Relaxed point defects in CdS (F-43m)

Each is one defect in a periodic cell, named by the atoms that it adds and removes. Nearby atoms may have rearranged, and its site needn't be the most stable one. Unless it was free, the lattice is the bulk crystal's, which may come from another functional.

One S vacancy (Cd27S26, charge +2), relaxed in r2SCAN+rVV10:
53
Lattice="-8.7766 0 8.7766 0 8.7766 8.7766 -8.7766 8.7766 0" pbc="T T T"
Cd -5.841 2.931 2.928
Cd -0.321 3.264 3.248
Cd -5.524 8.454 3.245
S -4.377 4.389 4.392
S -7.367 7.303 4.383
S -10.233 10.184 4.384
Cd -11.701 5.86 5.845
Cd -5.873 5.853 5.84
Cd -11.698 11.679 5.841
Cd -8.764 8.791 5.904
Cd -5.858 11.696 5.91
S -7.369 4.386 7.297
S -10.243 7.305 7.301
S -4.38 7.293 7.299
S -13.156 10.186 7.305
S -7.309 10.231 7.332
S -10.249 13.167 7.298
Cd -5.524 3.258 8.439
Cd -0.33 8.456 8.443
Cd -8.766 5.914 8.776
Cd -11.643 8.791 8.78
Cd -5.843 8.766 8.764
Cd -8.787 11.711 8.759
Cd -2.987 11.697 8.781
Cd -11.703 14.628 8.794
Cd -5.864 14.569 8.784
S -10.242 4.388 10.177
S -13.16 7.302 10.18
S -7.31 7.322 10.236
S -10.216 10.232 10.236
S -4.407 10.23 10.232
S -7.312 13.131 10.234
S -13.158 13.16 10.288
S -10.242 16.078 10.287
Cd -11.701 5.852 11.673
Cd -5.854 5.913 11.69
Cd -8.782 8.768 11.702
Cd -2.98 8.793 11.688
Cd -11.641 11.694 11.686
Cd -8.765 14.568 11.683
S -7.313 10.231 13.139
S -10.245 7.295 13.168
S -13.158 10.291 13.167
S -16.029 13.167 13.172
S -10.247 13.169 13.166
S -13.154 16.083 13.167
Cd -11.705 8.792 14.62
Cd -5.857 8.792 14.565
Cd -8.769 11.695 14.557
Cd -17.528 14.633 14.626
S -10.25 10.292 16.075
S -13.155 13.171 16.08
S -16.034 16.084 16.087

One S vacancy (Cd27S26, charge -2), relaxed in r2SCAN+rVV10:
53
Lattice="-8.7766 0 8.7766 0 8.7766 8.7766 -8.7766 8.7766 0" pbc="T T T"
Cd -8.802 5.98 2.852
S -10.208 10.236 4.35
S -4.362 4.372 4.367
S -7.304 7.293 4.402
Cd -5.854 5.824 5.845
Cd -11.704 5.882 5.847
Cd -2.921 8.737 5.844
Cd -11.702 11.657 5.843
Cd -8.803 8.741 5.85
S -7.323 4.376 7.303
S -4.38 7.269 7.327
S -13.192 10.241 7.346
S -7.309 10.245 7.292
S -10.259 13.15 7.319
S -10.26 7.297 7.395
Cd -8.413 0.49 8.741
Cd -6.435 2.42 8.829
Cd -11.59 2.975 8.828
Cd -8.804 5.754 8.833
Cd -14.603 5.98 8.839
Cd -11.783 8.766 8.848
Cd -5.849 8.776 8.753
Cd -8.769 11.71 8.775
Cd -11.719 14.599 8.855
S -13.35 12.99 10.047
S -10.115 16.237 10.044
S -7.312 7.302 10.23
S -4.379 10.245 10.215
S -10.248 10.251 10.249
S -7.313 13.19 10.234
S -10.044 4.202 10.421
S -13.282 7.451 10.426
Cd -11.675 5.814 11.606
Cd -16.961 11.165 11.628
Cd -11.81 11.754 11.642
Cd -14.601 14.54 11.633
Cd -11.623 17.545 11.623
Cd -8.778 8.779 11.702
Cd -14.987 9.24 11.744
Cd -5.856 11.71 11.686
S -10.24 7.27 13.135
S -10.274 13.227 13.065
S -13.147 16.079 13.08
S -7.316 10.245 13.169
S -13.105 10.265 13.226
S -16.079 13.148 13.155
Cd -8.837 11.768 14.589
Cd -17.541 14.607 14.616
Cd -14.604 17.528 14.62
Cd -14.564 11.77 14.65
S -10.288 10.264 16.022
S -16.105 16.086 16.079
S -13.129 13.225 16.185

One S vacancy (Cd27S26, charge -1, atomic moments summing to 0.5 μB), relaxed in r2SCAN+rVV10:
53
Lattice="-8.7766 0 8.7766 0 8.7766 8.7766 -8.7766 8.7766 0" pbc="T T T"
Cd -8.789 5.943 2.878
Cd -11.635 8.776 2.875
S -10.165 10.254 4.327
S -4.375 4.374 4.381
S -7.294 7.339 4.372
Cd -11.705 5.875 5.847
Cd -11.7 11.663 5.841
Cd -5.868 5.834 5.853
Cd -8.79 8.761 5.861
S -7.294 4.324 7.343
S -4.387 7.29 7.316
S -7.307 10.243 7.312
S -10.247 13.152 7.308
S -10.251 7.3 7.37
S -13.232 10.259 7.363
Cd -11.62 2.961 8.806
Cd -8.79 5.77 8.807
Cd -14.615 5.945 8.812
Cd -11.771 8.773 8.816
Cd -5.848 8.777 8.774
Cd -8.774 11.71 8.781
Cd -11.713 14.614 8.811
Cd -8.473 0.393 8.862
Cd -15.069 11.293 8.962
S -13.312 13.02 10.09
S -10.128 16.21 10.093
S -7.314 7.292 10.232
S -10.257 10.245 10.24
S -4.37 10.243 10.224
S -7.313 13.186 10.233
S -10.083 4.236 10.38
S -13.268 7.426 10.377
Cd -17.102 11.27 11.488
Cd -14.925 9.147 11.624
Cd -11.683 5.831 11.654
Cd -8.781 8.78 11.687
Cd -11.779 11.74 11.662
Cd -5.85 11.711 11.682
Cd -14.615 14.556 11.658
S -10.234 7.29 13.15
S -16.107 13.094 13.114
S -10.259 13.205 13.098
S -13.153 16.081 13.102
S -13.161 10.245 13.177
S -7.316 10.243 13.153
Cd -11.699 8.772 14.622
Cd -14.593 11.746 14.643
Cd -8.809 11.747 14.597
Cd -17.53 14.612 14.61
Cd -14.615 17.543 14.609
S -10.232 10.244 16.071
S -16.115 16.129 16.107
S -13.145 13.201 16.151

One Cd vacancy (Cd26S27, charge -2), relaxed in r2SCAN+rVV10:
53
Lattice="-8.7766 0 8.7766 0 8.7766 8.7766 -8.7766 8.7766 0" pbc="T T T"
S -4.391 4.389 4.388
S -7.312 7.308 4.368
S -10.251 10.245 4.374
Cd -8.781 8.783 5.818
Cd -2.923 2.932 5.854
Cd -5.861 5.869 5.851
S -7.307 4.374 7.304
S -10.239 7.308 7.313
S -4.378 7.306 7.31
S -13.176 10.241 7.302
S -7.318 10.236 7.314
S -10.249 13.178 7.308
Cd -8.777 5.826 8.776
Cd -11.733 8.781 8.774
Cd -5.827 8.783 8.777
Cd -14.72 11.618 8.841
Cd -8.781 11.738 8.775
Cd -11.642 14.703 8.848
S -16.237 10.104 10.093
S -10.146 16.195 10.132
S -10.249 4.377 10.249
S -13.185 7.309 10.243
S -7.314 7.308 10.243
S -10.24 10.234 10.24
S -4.381 10.246 10.246
S -13.175 13.143 10.208
S -7.314 13.182 10.243
Cd -14.719 8.867 11.612
Cd -17.485 11.622 11.61
Cd -8.86 14.707 11.632
Cd -11.636 17.494 11.626
Cd -11.703 5.87 11.696
Cd -8.78 8.781 11.734
Cd -11.721 11.715 11.72
Cd -5.863 11.712 11.693
Cd -14.618 14.609 11.712
S -10.25 7.307 13.182
S -13.165 10.194 13.169
S -7.306 10.245 13.175
S -16.124 13.148 13.158
S -10.208 13.144 13.176
S -13.163 16.104 13.161
Cd -14.613 11.717 14.612
Cd -11.716 14.611 14.616
Cd -11.616 8.863 14.723
Cd -8.852 11.615 14.722
Cd -17.486 14.706 14.695
Cd -14.698 17.489 14.69
S -13.158 13.148 16.124
S -10.093 10.095 16.245
S -16.194 16.198 16.186
Cd -11.612 11.621 17.481
Cd -14.702 14.708 17.478

One Cd vacancy (Cd26S27, charge -1, atomic moments summing to 0.7 μB), relaxed in r2SCAN+rVV10:
53
Lattice="-8.7766 0 8.7766 0 8.7766 8.7766 -8.7766 8.7766 0" pbc="T T T"
Cd -5.858 2.937 2.921
S -4.392 4.389 4.386
S -7.308 7.314 4.372
S -10.237 10.251 4.377
Cd -2.929 2.934 5.847
Cd -8.778 8.781 5.828
Cd -5.86 5.869 5.851
S -7.308 4.375 7.306
S -10.24 7.312 7.314
S -4.38 7.313 7.304
S -13.176 10.25 7.317
S -7.316 10.239 7.312
S -10.248 13.169 7.307
Cd -8.779 5.829 8.776
Cd -11.726 8.78 8.778
Cd -5.835 8.781 8.772
Cd -14.728 11.63 8.847
Cd -8.783 11.723 8.774
Cd -11.668 14.68 8.81
S -16.241 10.088 10.088
S -10.248 4.376 10.248
S -13.182 7.316 10.249
S -7.316 7.311 10.24
S -10.244 10.238 10.241
S -4.383 10.253 10.232
S -13.175 13.149 10.216
S -7.315 13.171 10.241
S -10.19 16.149 10.18
Cd -2.879 8.774 11.647
Cd -14.716 8.87 11.618
Cd -17.48 11.631 11.602
Cd -11.704 5.871 11.696
Cd -8.784 8.779 11.722
Cd -11.721 11.708 11.721
Cd -14.626 14.618 11.704
Cd -8.823 14.681 11.661
S -10.253 7.314 13.179
S -13.165 10.198 13.17
S -7.322 10.252 13.172
S -10.217 13.149 13.177
S -16.115 13.151 13.156
S -13.165 16.112 13.163
Cd -14.613 11.71 14.612
Cd -11.709 14.618 14.624
Cd -5.904 8.772 14.672
Cd -11.617 8.868 14.718
Cd -8.858 11.624 14.73
Cd -17.52 14.681 14.666
S -13.156 13.151 16.117
S -16.148 16.151 16.142
S -10.085 10.077 16.251
Cd -11.603 11.628 17.477
Cd -14.673 14.683 17.514

One interstitial S atom (Cd27S28, charge -2), relaxed in r2SCAN+rVV10:
55
Lattice="-8.7766 0 8.7766 0 8.7766 8.7766 -8.7766 8.7766 0" pbc="T T T"
Cd -2.928 2.927 0.049
Cd -5.915 5.908 0.081
Cd -2.912 0.074 2.912
Cd -0.056 2.929 2.927
Cd -8.733 5.906 2.899
Cd -2.94 5.871 2.93
Cd -5.898 8.756 2.913
S -4.403 4.389 4.403
S -7.331 7.331 4.422
S -10.241 10.242 4.423
Cd -5.895 0.068 5.902
Cd -8.751 2.924 5.879
Cd -5.874 5.868 5.87
Cd -0.073 5.896 5.904
Cd -2.922 8.745 5.884
Cd -8.793 8.787 5.887
Cd -11.714 11.708 5.874
S -7.335 4.408 7.338
S -10.271 7.292 7.309
S -4.418 7.323 7.334
S -13.158 10.237 7.346
S -7.311 10.248 7.321
S -10.243 13.143 7.341
Cd -2.9 5.897 8.736
Cd -8.803 0.045 8.789
Cd -5.88 2.924 8.752
Cd -8.786 5.888 8.795
Cd -11.691 8.784 8.792
Cd -5.885 8.777 8.796
Cd -8.793 11.682 8.796
S -13.15 13.175 9.98
S -10.248 4.411 10.246
S -4.42 10.24 10.24
S -16.116 10.251 10.248
S -7.34 13.144 10.249
S -10.241 16.12 10.24
S -13.164 7.336 10.253
S -7.289 7.279 10.287
S -10.26 10.244 10.279
Cd -8.779 8.77 11.698
Cd -5.874 11.704 11.711
Cd -11.738 11.752 11.748
Cd -14.575 14.599 11.777
S -10.251 7.323 13.163
S -13.185 9.97 13.18
S -7.339 10.234 13.164
S -16.372 13.181 13.205
S -13.165 13.155 13.192
S -9.967 13.189 13.159
S -13.174 16.387 13.186
Cd -14.614 11.764 14.627
Cd -11.763 14.616 14.595
S -10.258 10.25 16.102
S -16.129 16.12 16.125
S -13.203 13.198 16.39

Cd in place of one S atom (Cd28S26, charge +4), relaxed in r2SCAN+rVV10:
54
Lattice="-8.7766 0 8.7766 0 8.7766 8.7766 -8.7766 8.7766 0" pbc="T T T"
Cd -5.848 2.928 2.932
Cd -8.825 8.73 2.966
Cd -0.339 3.411 3.257
Cd -5.371 8.438 3.273
S -4.342 4.43 4.306
S -7.349 7.319 4.382
S -10.232 10.21 4.379
Cd -2.989 3.066 5.907
Cd -5.718 5.806 5.898
Cd -11.708 5.852 5.859
Cd -5.833 11.722 5.906
Cd -8.785 8.808 6.153
S -7.324 4.428 7.26
S -10.277 7.272 7.341
S -4.34 7.391 7.263
S -13.116 10.217 7.267
S -10.164 13.205 7.268
S -7.263 10.282 7.352
Cd -0.35 8.436 8.3
Cd -5.52 3.254 8.447
Cd -2.983 5.803 8.642
Cd -8.725 5.91 8.772
Cd -11.651 8.823 8.786
Cd -5.853 8.766 8.776
Cd -8.792 11.705 8.773
Cd -2.98 11.724 8.752
Cd -5.842 14.576 8.767
S -10.235 4.397 10.135
S -13.158 7.311 10.149
S -7.299 7.328 10.23
S -10.206 10.236 10.231
S -4.422 10.283 10.184
S -7.272 13.119 10.195
S -13.111 13.201 10.256
S -10.239 16.088 10.274
Cd -11.641 5.911 11.608
Cd -5.852 5.904 11.658
Cd -8.762 8.781 11.688
Cd -3.239 8.804 11.709
Cd -11.638 11.696 11.653
Cd -8.771 14.33 11.692
S -7.3 10.237 13.13
S -10.223 7.313 13.154
S -13.147 10.333 13.164
S -10.277 13.133 13.208
S -15.995 13.167 13.164
S -13.193 16.046 13.207
Cd -8.684 5.909 14.572
Cd -5.863 8.823 14.578
Cd -11.635 8.867 14.565
Cd -8.722 11.697 14.562
S -10.23 10.335 16.076
S -13.154 13.18 16.078
S -16.001 16.089 16.088

Cd in place of one S atom (Cd28S26, charge -2), loosely relaxed in r2SCAN+rVV10:
54
Lattice="-8.7766 0 8.7766 0 8.7766 8.7766 -8.7766 8.7766 0" pbc="T T T"
Cd -11.542 8.88 2.921
Cd -2.961 5.823 3.005
Cd -5.86 8.452 2.987
S -10.044 10.477 4.181
S -4.376 4.274 4.411
S -7.381 7.095 4.541
Cd -8.782 8.884 5.681
Cd -11.708 11.508 5.844
Cd -5.809 5.72 5.914
Cd -0.084 5.807 5.877
Cd -11.717 5.877 5.866
Cd -14.622 8.886 5.991
S -10.327 7.522 7.226
S -7.432 4.415 7.299
S -4.371 7.253 7.298
S -7.303 10.194 7.298
S -10.269 13.044 7.297
S -13.373 10.471 7.51
Cd -8.887 6.016 8.637
Cd -11.77 14.489 8.732
Cd -5.833 8.728 8.756
Cd -11.853 8.894 8.764
Cd -8.769 11.644 8.781
Cd -5.834 14.549 8.759
Cd -8.808 17.22 8.789
Cd -6.328 3.237 9.237
S -10.356 4.549 10.124
S -13.1 7.196 10.188
S -7.304 7.26 10.235
S -4.378 10.198 10.229
S -7.327 13.12 10.247
S -10.249 10.196 10.256
S -10.395 15.874 10.297
S -13.149 13.169 10.351
Cd -16.345 9.932 10.505
Cd -8.359 3.592 11.283
Cd -8.778 8.721 11.703
Cd -5.864 11.647 11.69
Cd -8.83 14.539 11.749
Cd -11.74 11.611 11.762
Cd -14.482 14.781 11.804
S -13.222 10.109 13.133
S -10.263 7.29 13.191
S -7.332 10.2 13.174
S -10.297 13.084 13.231
S -13.076 16.291 13.247
S -15.966 13.318 13.281
Cd -14.597 11.636 14.584
Cd -11.704 8.832 14.651
Cd -8.83 11.611 14.677
S -16.036 15.957 16.01
S -13.132 13.094 16.066
S -10.188 10.109 16.172
Cd -11.653 11.636 17.53

Cd in place of one S atom (Cd28S26, charge +1, atomic moments summing to 0.4 μB), relaxed in r2SCAN+rVV10:
54
Lattice="-8.7766 0 8.7766 0 8.7766 8.7766 -8.7766 8.7766 0" pbc="T T T"
Cd -5.863 5.854 0.025
Cd -5.848 2.93 2.923
Cd -2.938 5.843 2.921
Cd -8.751 5.854 2.91
Cd -5.677 8.76 3.109
Cd -0.237 3.158 3.157
S -4.369 4.356 4.4
S -7.298 7.299 4.388
S -10.234 10.172 4.39
Cd -5.844 5.843 5.833
Cd -2.924 8.691 5.849
Cd -11.7 5.854 5.851
Cd -8.734 8.754 5.879
Cd -11.698 11.657 5.853
Cd -5.827 11.697 5.895
Cd -8.765 14.615 5.868
S -7.359 4.396 7.291
S -10.244 7.314 7.31
S -4.392 7.265 7.333
S -13.162 10.173 7.316
S -7.307 10.235 7.321
S -10.246 13.135 7.306
Cd -5.626 3.159 8.528
Cd -0.192 8.752 8.569
Cd -8.772 5.899 8.778
Cd -11.675 8.756 8.818
Cd -5.842 8.78 8.768
Cd -8.772 11.702 8.778
Cd -2.97 11.702 8.759
Cd -11.682 14.616 8.79
S -10.25 4.389 10.193
S -7.31 7.322 10.239
Cd -16.091 10.231 10.231
S -10.23 10.235 10.243
S -4.392 10.234 10.237
S -7.31 13.149 10.24
S -10.218 16.089 10.226
S -13.169 7.306 10.257
S -13.157 13.153 10.278
Cd -5.854 5.895 11.696
Cd -8.781 8.78 11.708
Cd -2.95 8.759 11.663
Cd -11.657 11.697 11.721
S -10.219 7.264 13.154
S -7.312 10.235 13.156
S -16.044 13.158 13.176
S -10.227 13.2 13.151
S -13.157 16.087 13.167
S -13.063 10.288 13.264
Cd -5.884 8.759 14.596
Cd -8.791 11.702 14.577
S -10.338 10.299 15.988
S -13.174 13.2 16.102
S -16.093 16.083 16.101

Cd in place of one S atom (Cd28S26, charge +3, atomic moments summing to 0.5 μB), relaxed in r2SCAN+rVV10:
54
Lattice="-8.7766 0 8.7766 0 8.7766 8.7766 -8.7766 8.7766 0" pbc="T T T"
Cd -8.487 9.074 2.633
Cd -5.84 2.933 2.921
Cd -0.232 3.246 3.151
Cd -5.51 8.54 3.172
S -4.362 4.411 4.351
S -7.407 7.337 4.364
S -10.227 10.151 4.376
Cd -5.792 5.861 5.847
Cd -2.938 2.986 5.858
Cd -5.844 11.713 5.898
Cd -8.802 8.775 6.063
S -7.332 4.426 7.266
S -4.359 7.351 7.285
S -13.13 10.211 7.281
S -7.291 10.254 7.331
S -10.208 13.187 7.289
S -10.28 7.268 7.352
Cd -0.248 8.541 8.438
Cd -5.54 3.243 8.466
Cd -2.929 5.858 8.72
Cd -8.744 5.895 8.788
Cd -11.664 8.808 8.797
Cd -5.847 8.781 8.771
Cd -8.779 11.71 8.765
Cd -2.973 11.714 8.765
Cd -5.852 14.586 8.776
S -10.245 4.39 10.172
S -13.157 7.298 10.183
S -7.298 7.326 10.227
S -10.211 10.24 10.227
S -4.402 10.253 10.214
S -7.295 13.136 10.22
S -13.118 13.198 10.263
S -10.219 16.11 10.333
Cd -11.664 5.883 11.663
Cd -5.867 5.891 11.673
Cd -8.759 8.787 11.684
Cd -3.142 8.771 11.727
Cd -11.652 11.687 11.668
Cd -8.79 14.421 11.713
S -10.221 7.317 13.149
S -7.299 10.241 13.135
S -13.147 10.304 13.176
S -10.278 13.127 13.206
S -16.028 13.161 13.172
S -13.204 16.043 13.209
Cd -8.741 5.879 14.591
Cd -11.661 8.81 14.588
Cd -5.872 8.809 14.59
Cd -8.738 11.69 14.576
Cd -11.714 14.622 14.64
S -10.246 10.307 16.073
S -13.166 13.168 16.091
S -16.035 16.074 16.083

Cd in place of one S atom (Cd28S26, charge -1, atomic moments summing to 0.5 μB), relaxed in r2SCAN+rVV10:
54
Lattice="-8.7766 0 8.7766 0 8.7766 8.7766 -8.7766 8.7766 0" pbc="T T T"
Cd -11.558 8.887 2.938
Cd -2.957 5.819 3.005
Cd -5.841 8.405 3.002
S -10.032 10.474 4.171
S -4.373 4.279 4.415
S -7.386 7.105 4.547
Cd -8.796 8.888 5.696
Cd -11.7 11.505 5.84
Cd -5.829 11.637 5.809
Cd -5.804 5.725 5.913
Cd -0.077 5.806 5.875
Cd -11.713 5.875 5.863
Cd -2.934 8.808 5.876
Cd -14.615 8.895 5.986
S -10.331 7.515 7.228
S -7.432 4.426 7.299
S -4.378 7.261 7.311
S -7.307 10.201 7.299
S -10.271 13.052 7.295
S -13.374 10.475 7.513
Cd -8.885 6.023 8.644
Cd -11.766 14.495 8.735
Cd -5.846 8.739 8.766
Cd -11.848 8.9 8.759
Cd -2.88 11.638 8.76
Cd -8.776 11.651 8.78
Cd -5.829 14.54 8.758
Cd -8.836 17.177 8.765
Cd -6.314 3.237 9.22
S -10.353 4.547 10.123
S -13.093 7.195 10.182
S -7.31 7.267 10.24
S -4.379 10.202 10.23
S -7.325 13.12 10.247
S -10.252 10.201 10.257
S -10.392 15.889 10.308
S -13.153 13.18 10.352
Cd -16.329 9.909 10.491
Cd -8.359 3.577 11.273
Cd -8.782 8.731 11.706
Cd -5.861 11.654 11.696
Cd -8.823 14.538 11.747
Cd -11.745 11.617 11.752
Cd -14.492 14.788 11.803
S -13.221 10.106 13.135
S -10.261 7.293 13.193
S -7.333 10.204 13.176
S -10.297 13.08 13.227
S -15.971 13.311 13.271
S -13.08 16.284 13.251
Cd -8.82 11.622 14.675
S -16.029 15.963 16.013
S -13.128 13.087 16.06
S -10.191 10.11 16.163

One interstitial Cd atom (Cd65S64, charge +2), relaxed in r2SCAN+rVV10:
129
Lattice="-11.7021 0 11.7021 0 11.7021 11.7021 -11.7021 11.7021 0" pbc="T T T"
Cd -2.924 2.924 0.007
Cd -0.074 0.075 0.075
Cd -5.776 5.779 0.073
Cd -8.778 8.781 0.241
Cd -2.923 0.005 2.925
Cd -5.842 2.924 2.925
Cd -0.006 2.924 2.925
Cd -2.924 5.841 2.925
Cd -8.764 5.834 2.96
Cd -11.716 8.785 2.96
Cd -5.834 8.765 2.961
Cd -8.784 11.717 2.961
S -4.388 4.384 4.39
S -7.312 7.311 4.394
S -10.237 10.236 4.392
S -13.163 13.16 4.389
Cd -5.775 0.078 5.775
Cd -2.924 2.924 5.844
Cd -8.767 2.96 5.836
Cd -0.072 5.778 5.776
Cd -14.593 8.788 5.836
Cd -2.96 8.766 5.835
Cd -8.786 14.594 5.835
Cd -5.851 5.85 5.853
Cd -11.696 5.858 5.857
Cd -8.776 8.776 5.86
Cd -11.7 11.7 5.852
Cd -5.856 11.697 5.857
S -7.314 4.389 7.316
S -10.238 7.312 7.315
S -4.391 7.311 7.314
S -13.161 10.238 7.315
S -7.312 10.237 7.314
S -16.088 13.164 7.327
S -10.237 13.159 7.314
S -13.164 16.087 7.324
Cd -8.782 0.245 8.782
Cd -11.719 2.963 8.786
Cd -5.835 2.96 8.768
Cd -14.595 5.839 8.787
Cd -2.958 5.835 8.766
Cd -8.776 5.86 8.777
Cd -17.311 8.789 8.772
Cd -11.693 8.778 8.777
Cd -5.859 8.777 8.776
Cd -0.24 8.781 8.778
Cd -14.591 11.72 8.768
Cd -8.776 11.694 8.776
Cd -2.96 11.717 8.785
Cd -11.715 14.596 8.766
Cd -5.835 14.595 8.786
Cd -8.775 17.316 8.773
S -10.238 4.39 10.24
S -13.16 7.313 10.24
S -7.313 7.312 10.24
S -10.239 10.238 10.24
S -4.39 10.236 10.238
S -7.312 13.159 10.239
S -16.088 16.089 10.25
S -16.049 10.277 10.279
S -18.979 13.204 10.278
S -13.164 13.167 10.25
S -10.271 16.05 10.273
S -13.202 18.977 10.273
Cd -8.786 2.963 11.72
Cd -11.701 5.853 11.701
Cd -5.856 5.858 11.696
Cd -14.593 8.768 11.718
Cd -8.776 8.778 11.693
Cd -2.958 8.785 11.717
Cd -17.532 11.726 11.727
Cd -11.696 11.699 11.696
Cd -5.851 11.701 11.7
Cd -14.626 14.631 11.704
Cd -8.764 14.595 11.716
Cd -11.719 17.534 11.722
S -13.162 4.384 13.164
S -16.086 7.323 13.167
S -10.238 7.313 13.161
S -7.314 10.238 13.161
S -18.977 10.272 13.207
S -13.165 10.25 13.166
S -21.927 13.162 13.166
S -16.081 13.176 13.175
S -10.249 13.167 13.165
S -4.386 13.16 13.165
S -19.005 16.091 13.168
S -13.172 16.083 13.173
S -7.323 16.086 13.166
S -16.088 19.005 13.166
S -10.271 18.978 13.205
S -13.163 21.926 13.165
Cd -8.786 5.839 14.595
Cd -11.718 8.768 14.592
Cd -5.834 8.788 14.593
Cd -14.627 11.706 14.628
Cd -8.767 11.72 14.591
Cd -17.551 14.632 14.629
Cd -11.703 14.631 14.627
Cd -14.627 17.554 14.627
S -10.278 10.278 16.049
S -13.166 7.323 16.088
S -16.088 10.248 16.089
S -19.004 13.164 16.09
S -13.175 13.176 16.081
S -7.326 13.164 16.089
S -21.929 16.087 16.089
S -16.083 16.085 16.083
S -10.249 16.088 16.09
S -18.981 18.983 16.052
S -13.165 19.005 16.09
S -16.089 21.928 16.09
Cd -8.773 8.788 17.311
Cd -11.726 11.728 17.531
Cd -17.533 17.538 17.533
Cd -14.629 14.632 17.552
S -13.204 10.273 18.978
S -16.089 13.165 19.005
S -10.277 13.204 18.98
S -18.979 16.049 18.98
S -13.167 16.09 19.007
S -21.942 19.015 19.011
S -16.052 18.982 18.983
S -19.018 21.947 19.018
Cd -20.474 20.47 20.478
S -13.164 13.162 21.928
S -16.087 16.086 21.931
S -19.01 19.014 21.944
S -21.94 21.938 21.942
